Relaxed surfaces of Zr7Sc3W2N12 (C2/m)

Miller indices refer to the conventional cell with roughly a = 9.0 Å, b = 9.0 Å, c = 7.2 Å, beta = 109.1°. A slab's termination, or an adsorbate's site, needn't be the most stable one. Unless it was free, the lattice is the bulk crystal's, which may come from another functional.

A (001) slab (24 N, 6 Sc, 4 W and 14 Zr atoms), relaxed in RPBE with the first 16 atoms held:
48
Lattice="6.4348 0 0 -0.0179 6.4347 0 0 0 26.4699" pbc="T T F"
W 4.986 1.444 11.996
Zr 1.661 1.493 12.079
N 0.089 3.132 12.093
N 3.334 3.092 12.093
Sc 1.681 4.741 12.073
Zr 4.928 4.769 12.079
N 0.11 6.308 12.144
N 3.285 6.337 12.093
N 4.938 1.492 14.325
N 1.713 1.494 14.374
Zr 0.103 3.106 14.374
Zr 3.32 3.106 14.374
N 1.702 4.719 14.423
N 4.928 4.718 14.374
Sc 0.094 6.323 14.374
Zr 3.311 6.323 14.374
N 0.064 3.161 7.487
N 3.264 3.162 7.534
N 0.046 6.371 7.541
N 3.256 6.362 7.487
Sc 4.873 1.557 7.611
Zr 1.648 1.519 7.681
Zr 1.674 4.748 7.663
Zr 4.902 4.782 7.681
N 1.698 1.526 9.828
N 4.878 1.553 9.757
N 4.895 4.733 9.828
N 1.644 4.777 9.795
Zr 0.048 3.09 9.86
Sc 3.302 3.124 9.875
W 0.003 6.414 9.893
Zr 3.327 6.378 9.86
Zr 1.732 1.452 16.641
Sc 4.948 1.483 16.635
Zr 4.97 4.698 16.641
N 0.076 6.341 16.566
N 0.128 3.074 16.687
N 3.293 3.133 16.708
N 3.343 6.298 16.687
W 1.655 4.767 16.795
W 0.26 6.158 18.618
Zr 0.17 3.055 18.831
Zr 3.362 6.256 18.831
N 5.032 1.399 18.883
Sc 3.362 3.065 18.866
N 1.738 1.372 19
N 5.05 4.693 19
N 1.77 4.652 19.089

A (001) slab with CO added as an adsorbate (1 C, 24 N, 1 O, 6 Sc, 4 W and 14 Zr atoms), relaxed in RPBE with the first 32 atoms held:
50
Lattice="6.4348 0 0 -0.0179 6.4347 0 0 0 26.4699" pbc="T T F"
N 0.064 3.161 6.237
N 3.256 6.362 6.237
N 3.264 3.162 6.284
N 0.046 6.371 6.291
Zr 1.648 1.519 6.431
Sc 4.873 1.557 6.361
Zr 1.674 4.748 6.413
Zr 4.902 4.782 6.431
N 4.878 1.553 8.507
N 1.644 4.777 8.545
N 1.698 1.526 8.578
Zr 0.048 3.09 8.61
Sc 3.302 3.124 8.625
N 4.895 4.733 8.578
W 0.003 6.414 8.643
Zr 3.327 6.378 8.61
W 4.986 1.444 10.746
Zr 1.661 1.493 10.829
N 0.089 3.132 10.843
N 3.334 3.092 10.843
Sc 1.681 4.741 10.823
Zr 4.928 4.769 10.829
N 3.285 6.337 10.843
N 0.11 6.308 10.894
N 1.713 1.494 13.124
N 4.938 1.492 13.075
Zr 0.103 3.106 13.124
Zr 3.32 3.106 13.124
N 4.928 4.718 13.124
Sc 0.094 6.323 13.124
Zr 3.311 6.323 13.124
N 1.702 4.719 13.173
N 0.08 6.337 15.3
Zr 1.695 1.412 15.425
Sc 4.964 1.467 15.415
N 0.12 3.068 15.448
N 3.288 3.138 15.415
Zr 5.01 4.736 15.425
N 3.35 6.306 15.448
W 1.64 4.782 15.5
N 4.968 1.463 17.633
Zr 0.155 3.096 17.585
Sc 3.356 3.07 17.604
W 0.14 6.277 17.591
Zr 3.321 6.27 17.585
N 1.775 1.495 17.685
N 1.758 4.664 17.72
N 4.926 4.655 17.684
C 0.124 6.284 19.579
O 0.12 6.279 20.753
